Relaxed surfaces of Ag2GeS3 (Cmc21)

Miller indices refer to the conventional cell with roughly a = 11.8 Å, b = 7.0 Å, c = 6.4 Å. A slab's termination, or an adsorbate's site, needn't be the most stable one. Unless it was free, the lattice is the bulk crystal's, which may come from another functional.

A (310) slab (12 Ag, 6 Ge and 18 S atoms), relaxed in r2SCAN+rVV10 with the first 24 atoms held:
36
Lattice="6.4146 0 0 0 12.0504 0 0 0 25.8001" pbc="T T F"
S 5.699 1.631 10.435
Ag 3.215 1.243 10.571
S 5.699 5.742 10.605
S 5.361 9.364 10.713
Ge 3.029 9.458 10.661
Ag 3.215 5.421 10.862
Ag 0.007 11.557 11.533
Ge 6.236 7.52 11.734
S 2.154 7.615 11.682
Ag 0.007 3.685 11.824
S 2.492 11.237 11.789
S 2.492 3.297 11.959
S 5.699 7.534 13.841
Ag 3.215 7.147 13.976
S 5.699 11.645 14.011
S 5.361 3.217 14.118
Ge 3.029 3.311 14.066
Ag 3.215 11.325 14.267
Ag 0.007 5.41 14.938
Ge 6.236 1.373 15.14
S 2.154 1.468 15.087
S 2.492 5.09 15.195
Ag 0.007 9.588 15.229
S 2.492 9.201 15.365
S 5.658 11.961 7.156
Ag 3.322 11.724 8.143
S 2.225 1.93 8.235
S 2.579 9.368 8.539
Ge 0.281 1.14 8.581
Ag 0.311 10.326 8.703
Ag 3.518 0.506 17.097
Ge 3.488 9.691 17.219
S 5.786 1.464 17.261
S 5.432 8.901 17.565
Ag 0.115 11.158 17.657
S 2.451 10.921 18.644

A (310) slab with H added as an adsorbate (12 Ag, 6 Ge, 1 H and 18 S atoms, net moment 0.6 μB), relaxed in r2SCAN+rVV10 with the first 18 atoms held:
37
Lattice="6.4146 0 0 0 12.0504 0 0 0 25.8001" pbc="T T F"
S 5.658 11.961 5.906
Ag 3.322 11.724 6.893
S 2.225 1.93 6.985
Ge 0.281 1.14 7.331
S 2.579 9.368 7.289
Ag 0.311 10.326 7.453
S 5.699 1.631 9.185
Ag 3.215 1.243 9.321
S 5.699 5.742 9.355
Ge 3.029 9.458 9.411
S 5.361 9.364 9.463
Ag 3.215 5.421 9.612
Ag 0.007 11.557 10.283
S 2.154 7.615 10.432
Ge 6.236 7.52 10.484
S 2.492 11.237 10.539
Ag 0.007 3.685 10.574
S 2.492 3.297 10.709
S 5.535 7.487 12.566
S 5.744 11.662 12.736
Ge 3.075 3.303 12.83
S 5.42 3.255 12.879
Ag 2.997 7.096 12.881
Ag 3.356 11.054 13.019
Ag 0.428 5.516 13.169
S 2.218 1.388 13.744
Ge 6.311 1.404 13.862
S 2.596 4.961 14.138
S 2.175 9.176 14.054
Ag 5.988 9.528 14.066
Ag 3.564 0.415 15.856
S 5.773 1.507 15.973
Ge 2.861 9.124 16.175
S 5.078 8.921 16.337
Ag 6.048 11.159 16.444
H 2.229 7.901 16.843
S 2.111 10.988 17.124

A (310) slab with H added as an adsorbate (12 Ag, 6 Ge, 1 H and 18 S atoms, net moment 1 μB), relaxed in r2SCAN+rVV10 with the first 18 atoms held:
37
Lattice="6.4146 0 0 0 12.0504 0 0 0 25.8001" pbc="T T F"
S 5.658 11.961 5.906
Ag 3.322 11.724 6.893
S 2.225 1.93 6.985
Ge 0.281 1.14 7.331
S 2.579 9.368 7.289
Ag 0.311 10.326 7.453
S 5.699 1.631 9.185
Ag 3.215 1.243 9.321
S 5.699 5.742 9.355
Ge 3.029 9.458 9.411
S 5.361 9.364 9.463
Ag 3.215 5.421 9.612
Ag 0.007 11.557 10.283
S 2.154 7.615 10.432
Ge 6.236 7.52 10.484
S 2.492 11.237 10.539
Ag 0.007 3.685 10.574
S 2.492 3.297 10.709
S 5.652 7.607 12.595
S 5.687 11.635 12.743
Ge 3.061 3.342 12.819
Ag 3.155 7.443 12.821
S 5.395 3.224 12.855
Ag 3.231 10.869 13.047
Ag 0.337 5.445 13.136
S 2.185 1.381 13.601
Ag 0.579 9.795 13.585
Ge 6.291 1.405 13.89
S 2.604 5.07 13.997
S 1.939 8.255 14.853
H 5.573 8.322 15.504
Ge 3.254 9.923 15.502
Ag 3.476 0.887 15.703
S 5.845 1.458 15.991
Ag 0.101 11.079 16.326
S 5.098 9.043 16.539
S 2.469 11.16 17.129

A (310) slab with H added as an adsorbate (12 Ag, 6 Ge, 1 H and 18 S atoms, net moment 1 μB), relaxed in r2SCAN+rVV10 with the first 18 atoms held:
37
Lattice="6.4146 0 0 0 12.0504 0 0 0 25.8001" pbc="T T F"
S 5.658 11.961 5.906
Ag 3.322 11.724 6.893
S 2.225 1.93 6.985
Ge 0.281 1.14 7.331
S 2.579 9.368 7.289
Ag 0.311 10.326 7.453
S 5.699 1.631 9.185
Ag 3.215 1.243 9.321
S 5.699 5.742 9.355
Ge 3.029 9.458 9.411
S 5.361 9.364 9.463
Ag 3.215 5.421 9.612
Ag 0.007 11.557 10.283
S 2.154 7.615 10.432
Ge 6.236 7.52 10.484
S 2.492 11.237 10.539
Ag 0.007 3.685 10.574
S 2.492 3.297 10.709
S 5.664 7.616 12.596
S 5.676 11.649 12.737
Ge 3.054 3.357 12.821
Ag 3.175 7.485 12.819
S 5.391 3.236 12.857
Ag 3.22 10.879 13.04
Ag 0.323 5.446 13.156
S 2.179 1.397 13.617
Ag 0.558 9.801 13.573
Ge 6.285 1.415 13.886
S 2.605 5.095 13.986
S 1.938 8.28 14.832
Ge 3.263 9.935 15.48
Ag 3.466 0.865 15.718
S 5.836 1.457 15.99
S 5.191 8.974 16.329
Ag 0.116 11.091 16.305
S 2.478 11.124 17.15
H 4.715 9.116 17.582

A (310) slab (12 Ag, 6 Ge and 18 S atoms), relaxed in r2SCAN+rVV10 with the first 18 atoms held:
36
Lattice="6.4146 0 0 0 12.0504 0 0 0 25.8001" pbc="T T F"
S 5.658 11.961 5.906
Ag 3.322 11.724 6.893
S 2.225 1.93 6.985
Ge 0.281 1.14 7.331
S 2.579 9.368 7.289
Ag 0.311 10.326 7.453
S 5.699 1.631 9.185
Ag 3.215 1.243 9.321
S 5.699 5.742 9.355
Ge 3.029 9.458 9.411
S 5.361 9.364 9.463
Ag 3.215 5.421 9.612
Ag 0.007 11.557 10.283
S 2.154 7.615 10.432
Ge 6.236 7.52 10.484
S 2.492 11.237 10.539
Ag 0.007 3.685 10.574
S 2.492 3.297 10.709
S 5.62 7.488 12.584
Ge 3.083 3.301 12.829
Ag 3.115 7.013 12.783
S 5.727 11.63 12.771
S 5.411 3.222 12.859
Ag 3.268 11.132 12.967
Ag 0.425 5.435 13.138
S 2.198 1.394 13.729
Ge 6.281 1.384 13.888
Ag 6.212 9.486 14.029
S 2.606 4.963 14.131
S 2.338 9.107 14.106
Ag 3.554 0.491 15.804
Ge 3.345 9.697 15.929
S 5.801 1.503 16
S 5.271 8.886 16.363
Ag 6.34 11.139 16.384
S 2.312 10.987 17.302

A (310) slab (12 Ag, 6 Ge and 18 S atoms), relaxed in HSE06+D4 with the first 18 atoms held:
36
Lattice="6.4146 0 0 0 12.0504 0 0 0 25.8001" pbc="T T F"
S 5.658 11.961 5.906
Ag 3.322 11.724 6.893
S 2.225 1.93 6.985
Ge 0.281 1.14 7.331
S 2.579 9.368 7.289
Ag 0.311 10.326 7.453
S 5.699 1.631 9.185
Ag 3.215 1.243 9.321
S 5.699 5.742 9.355
Ge 3.029 9.458 9.411
S 5.361 9.364 9.463
Ag 3.215 5.421 9.612
Ag 0.007 11.557 10.283
S 2.154 7.615 10.432
Ge 6.236 7.52 10.484
S 2.492 11.237 10.539
Ag 0.007 3.685 10.574
S 2.492 3.297 10.709
S 5.695 7.526 12.59
Ge 3.042 3.333 12.817
Ag 3.21 7.055 12.771
S 5.714 11.661 12.759
S 5.362 3.202 12.852
Ag 3.258 11.165 12.94
Ag 0.286 5.365 13.24
S 2.153 1.428 13.678
Ge 6.248 1.39 13.898
Ag 6.352 9.564 13.983
S 2.569 5.01 14.082
S 2.441 9.126 14.146
Ag 3.423 0.842 15.758
Ge 3.469 9.712 15.944
S 5.804 1.484 16.002
S 5.413 8.96 16.318
Ag 0.147 11.188 16.474
S 2.537 11.08 17.29

A (310) slab with H added as an adsorbate (12 Ag, 6 Ge, 1 H and 18 S atoms, net moment 1 μB), relaxed in HSE06+D4 with the first 18 atoms held:
37
Lattice="6.4146 0 0 0 12.0504 0 0 0 25.8001" pbc="T T F"
S 5.658 11.961 5.906
Ag 3.322 11.724 6.893
S 2.225 1.93 6.985
Ge 0.281 1.14 7.331
S 2.579 9.368 7.289
Ag 0.311 10.326 7.453
S 5.699 1.631 9.185
Ag 3.215 1.243 9.321
S 5.699 5.742 9.355
Ge 3.029 9.458 9.411
S 5.361 9.364 9.463
Ag 3.215 5.421 9.612
Ag 0.007 11.557 10.283
S 2.154 7.615 10.432
Ge 6.236 7.52 10.484
S 2.492 11.237 10.539
Ag 0.007 3.685 10.574
S 2.492 3.297 10.709
S 5.674 7.618 12.587
S 5.681 11.703 12.732
S 5.374 3.247 12.843
Ge 3.047 3.345 12.81
Ag 3.198 7.304 12.789
Ag 3.242 10.986 13.013
Ag 0.291 5.453 13.232
Ag 0.554 9.837 13.513
S 2.16 1.417 13.613
Ge 6.276 1.447 13.88
S 2.586 5.048 14.015
S 1.991 8.35 14.742
H 5.598 8.379 15.449
Ge 3.285 9.979 15.476
Ag 3.429 1.015 15.762
S 5.832 1.507 15.976
Ag 0.111 11.142 16.355
S 5.122 9.08 16.492
S 2.491 11.186 17.107

A (310) slab with H added as an adsorbate (12 Ag, 6 Ge, 1 H and 18 S atoms, net moment 1 μB), relaxed in HSE06+D4 with the first 18 atoms held:
37
Lattice="6.4146 0 0 0 12.0504 0 0 0 25.8001" pbc="T T F"
S 5.658 11.961 5.906
Ag 3.322 11.724 6.893
S 2.225 1.93 6.985
Ge 0.281 1.14 7.331
S 2.579 9.368 7.289
Ag 0.311 10.326 7.453
S 5.699 1.631 9.185
Ag 3.215 1.243 9.321
S 5.699 5.742 9.355
Ge 3.029 9.458 9.411
S 5.361 9.364 9.463
Ag 3.215 5.421 9.612
Ag 0.007 11.557 10.283
S 2.154 7.615 10.432
Ge 6.236 7.52 10.484
S 2.492 11.237 10.539
Ag 0.007 3.685 10.574
S 2.492 3.297 10.709
S 5.588 7.501 12.564
Ge 3.066 3.325 12.811
S 5.738 11.651 12.756
S 5.4 3.244 12.865
Ag 3.071 7.1 12.858
Ag 3.302 11.129 12.96
Ag 0.384 5.488 13.228
S 2.198 1.418 13.699
Ge 6.301 1.405 13.814
Ag 6.146 9.495 14.049
S 2.599 4.972 14.117
S 2.289 9.187 14.061
Ag 3.525 0.561 15.786
S 5.79 1.546 15.938
Ge 2.947 9.201 16.161
S 5.158 9.025 16.359
Ag 6.094 11.25 16.421
H 2.316 8.011 16.883
S 2.149 11.078 17.091
